Relaxed structures from a DFT study of these cases:
- MoO2Cl2 adsorbed on a full inhibitor layer of butylphosphonic acid (bound by BuPO3H2 → PC4H10O3* + ½ H2; 5.9 per nm²) on bare Mo(110)
- the reaction [C4H9O3P]H* + MoO2Cl2 → [C4H9O3P]MoOCl2(OH)* at a full inhibitor layer of butylphosphonic acid (bound by BuPO3H2 → PC4H10O3* + ½ H2; 5.9 per nm²) on bare Mo(110)
- the reaction MoO2Cl2 → MoOCl2* + O* at a full inhibitor layer of butylphosphonic acid (bound by BuPO3H2 → PC4H10O3* + ½ H2; 5.9 per nm²) on bare Mo(110)
- the reaction MoO2Cl2 → MoO2Cl* + Cl* at a full inhibitor layer of butylphosphonic acid (bound by BuPO3H2 → PC4H10O3* + ½ H2; 5.9 per nm²) on bare Mo(110)
- MoO2Cl2 adsorbed on a full inhibitor layer of butylphosphonic acid (bound by BuPO3H2 → PC4H10O3* + ½ H2; 5.9 per nm²), less one molecule per cell, on bare Mo(110)
- the reaction MoO2Cl2 → MoO2Cl* + Cl* at a full inhibitor layer of butylphosphonic acid (bound by BuPO3H2 → PC4H10O3* + ½ H2; 5.9 per nm²), less one molecule per cell, on bare Mo(110)
- the reaction [C4H9O3P]H* + MoO2Cl2 → [C4H9O3P]MoO2Cl* + HCl at a full inhibitor layer of butylphosphonic acid (bound by BuPO3H2 → PC4H10O3* + ½ H2; 5.9 per nm²), less one molecule per cell, on bare Mo(110)

They can include metastable forms and reference structures, such as a clean host or a free molecule. Learned potentials proposed many of the starting structures, and made any amorphous part.

A slab (C32ClH79Mo89O26P8, net moment 1 μB), relaxed in r2SCAN+rVV10 with the first 44 atoms held:
235
Lattice="12.9631 0 0 -6.1003 11.8623 0 0 0 32.5" pbc="T T F"
Mo 6.482 0 6
Mo 9.15 0.539 6
Mo 11.819 1.078 6
Mo 1.525 1.618 6
Mo 4.194 2.157 6
Mo 6.863 2.696 6
Mo 9.532 3.235 6
Mo -0.762 3.774 6
Mo 1.906 4.314 6
Mo 4.575 4.853 6
Mo 7.244 5.392 6
Mo -3.05 5.931 6
Mo -0.381 6.47 6
Mo 2.288 7.01 6
Mo 4.957 7.549 6
Mo 7.625 8.088 6
Mo -2.669 8.627 6
Mo 0 9.166 6
Mo 2.669 9.706 6
Mo 5.338 10.245 6
Mo -4.957 10.784 6
Mo -2.288 11.323 6
Mo 0 0 8.223
Mo 2.669 0.539 8.223
Mo 5.338 1.078 8.223
Mo 8.007 1.618 8.223
Mo 10.676 2.157 8.223
Mo 0.381 2.696 8.223
Mo 3.05 3.235 8.223
Mo 5.719 3.774 8.223
Mo 8.388 4.314 8.223
Mo -1.906 4.853 8.223
Mo 0.763 5.392 8.223
Mo 3.431 5.931 8.223
Mo 6.1 6.47 8.223
Mo 8.769 7.01 8.223
Mo -1.525 7.549 8.223
Mo 1.144 8.088 8.223
Mo 3.813 8.627 8.223
Mo 6.482 9.166 8.223
Mo -3.813 9.706 8.223
Mo -1.144 10.245 8.223
Mo 1.525 10.784 8.223
Mo 4.194 11.323 8.223
Mo 4.203 2.166 10.448
Mo -0.761 3.76 10.448
Mo 4.566 4.85 10.444
Mo -0.39 6.464 10.444
Mo 2.29 7.002 10.428
Mo 7.619 8.084 10.418
Mo -2.669 8.616 10.433
Mo 5.343 10.251 10.442
Mo -2.287 11.333 10.438
Mo 6.503 0.017 10.461
Mo 9.155 0.537 10.511
Mo 11.818 1.084 10.464
Mo 1.528 1.611 10.479
Mo 6.883 2.716 10.481
Mo 9.519 3.22 10.491
Mo 1.895 4.298 10.472
Mo 7.234 5.369 10.468
Mo 9.911 5.921 10.455
Mo 4.95 7.551 10.456
Mo 0.005 9.157 10.455
Mo 2.676 9.726 10.467
Mo -4.956 10.789 10.455
Mo 8.788 7.023 12.501
Mo 1.153 8.078 12.547
Mo -1.107 10.238 12.492
Mo 2.783 0.54 12.612
Mo 5.303 1.105 12.561
Mo 3.028 3.245 12.646
Mo 5.668 3.819 12.609
Mo -1.917 4.876 12.571
Mo 0.733 5.416 12.6
Mo 3.46 5.915 12.576
Mo 6.024 6.494 12.576
Mo 3.803 8.619 12.596
Mo 6.57 9.132 12.564
Mo -3.89 9.698 12.561
Mo 7.973 1.594 12.733
Mo 10.723 2.212 12.671
Mo 0.405 2.657 12.666
Mo 8.41 4.325 12.725
Mo -1.557 7.541 12.696
Mo 1.46 10.778 12.725
Mo 4.276 11.328 12.661
Mo 6.832 11.796 12.651
O -3.49 10.964 14.345
O 6.424 7.884 14.354
O -1.367 8.955 14.416
O 7.888 0.072 14.514
O 7.997 2.976 14.452
O 3.193 4.854 14.489
O 8.548 5.868 14.452
O -1.921 6.121 14.51
O 1.135 9.158 14.515
O 5.865 4.239 14.708
O 0.394 2.544 14.842
O 10.848 2.539 14.834
O 0.776 5.46 14.803
O 4.023 8.471 14.814
O 4.225 11.42 14.813
O 7.045 11.475 14.864
H 5.355 1.396 14.985
H -2.76 8.435 15.133
H -0.488 11.342 15.118
P -3.227 6.33 15.316
H 3.022 7.526 15.335
P -0.157 9.266 15.331
P 6.795 3.264 15.423
P -4.497 11.438 15.427
H 1.445 1.704 15.455
P 2.157 5.437 15.469
P 5.398 8.231 15.455
P 2.949 11.801 15.539
H -0.3 4.82 15.63
O -3.386 7.863 15.643
H 9.655 1.979 15.676
P -0.868 2.758 15.701
H 5.994 10.316 15.663
O 2.03 1 15.906
C 5.855 1.804 15.885
O 2.514 6.876 15.928
O -0.408 10.717 15.874
H 5.063 6.035 16.091
H 6.555 1.057 16.25
O 5.854 9.51 16.229
O 9.141 1.334 16.255
O -0.812 4.208 16.258
H 3.905 2.488 16.46
H -0.371 7.261 16.538
C 5.463 6.9 16.632
H -4.664 9.399 16.582
H 2.637 9.695 16.555
H 6.532 6.684 16.736
O 7.341 3.805 16.753
C -0.08 8.28 16.813
C -4.277 10.383 16.841
H 12.198 0.723 16.916
H 1.829 3.559 16.923
H 9.75 4.561 16.919
H -3.19 10.273 16.927
C 2.579 10.724 16.916
C 4.804 2.122 16.956
C 2.235 4.566 17.032
C 9.847 5.644 16.957
H 0.986 8.223 17.042
C 11.976 1.759 17.18
H 3.313 4.45 17.196
H -2.068 5.829 17.21
H 1.547 10.94 17.205
H 3.861 0.22 17.284
H 10.914 1.794 17.429
H 5.156 2.94 17.596
C 4.46 0.932 17.85
H 8.742 7.297 17.839
H 3.839 7.548 17.928
H -1.909 8.564 17.948
H 4.497 10.605 17.924
C 4.816 7.064 18.013
C -0.846 8.815 18.031
H 5.382 0.426 18.137
H 8.02 5.721 18.118
C 8.972 6.251 18.063
H -0.783 9.906 18.062
C 3.484 10.961 18.131
H 0.534 5.261 18.175
C 1.626 5.304 18.229
H 1.903 6.359 18.182
H 7.02 10.755 18.153
C -4.855 10.869 18.165
H 1.461 0.067 18.309
H 9.647 0.167 18.336
H 0.848 2.107 18.286
C -0.229 2.243 18.415
H 4.627 6.054 18.39
Mo 7.865 2.759 18.457
H -0.408 3.313 18.541
O 7.358 1.152 18.748
O 9.52 3.084 18.775
H 5.714 8.859 18.822
H 2.807 1.907 18.855
H 6.701 7.417 18.973
C 5.675 7.787 19.045
C 3.728 1.378 19.105
H -4.408 9.002 19.106
H 2.957 9.191 19.245
H -2.365 6.804 19.331
H -0.356 7.167 19.332
C -0.261 8.256 19.323
H 0.813 8.462 19.331
C -4.26 10.066 19.314
H -3.177 10.225 19.32
C 9.714 6.166 19.402
C 2.926 10.28 19.374
H 10.077 5.144 19.527
H 1.873 10.563 19.476
H 12.4 0.444 19.559
H 1.817 3.686 19.637
C 2.11 4.734 19.558
H 3.206 4.743 19.574
H 3.466 0.531 19.743
C -0.712 1.521 19.67
H 4.351 2.058 19.691
Cl 6.412 4.096 19.708
H 11.174 1.682 19.755
C 5.169 7.55 20.462
C 8.897 6.561 20.625
H 8.528 7.586 20.563
H 4.133 7.877 20.578
H -1.965 8.625 20.623
C -0.897 8.85 20.57
H -0.784 9.938 20.583
H 4.741 10.463 20.552
C 3.674 10.687 20.634
H 1.881 6.55 20.725
H 5.214 6.487 20.707
H 7.048 10.224 20.705
C -4.839 10.411 20.675
H 0.48 5.479 20.785
C 1.573 5.502 20.757
H 8.036 5.905 20.751
H 3.57 11.761 20.802
H 1.062 1.887 20.881
C -0.024 2.013 20.934
H -4.679 11.463 20.918
H -0.225 3.074 21.099
H 5.769 8.087 21.198
H 9.507 6.488 21.528
H -0.43 8.455 21.474
H -4.377 9.814 21.464
H 3.293 10.168 21.515
H 1.937 5.074 21.693
H -0.377 1.468 21.812
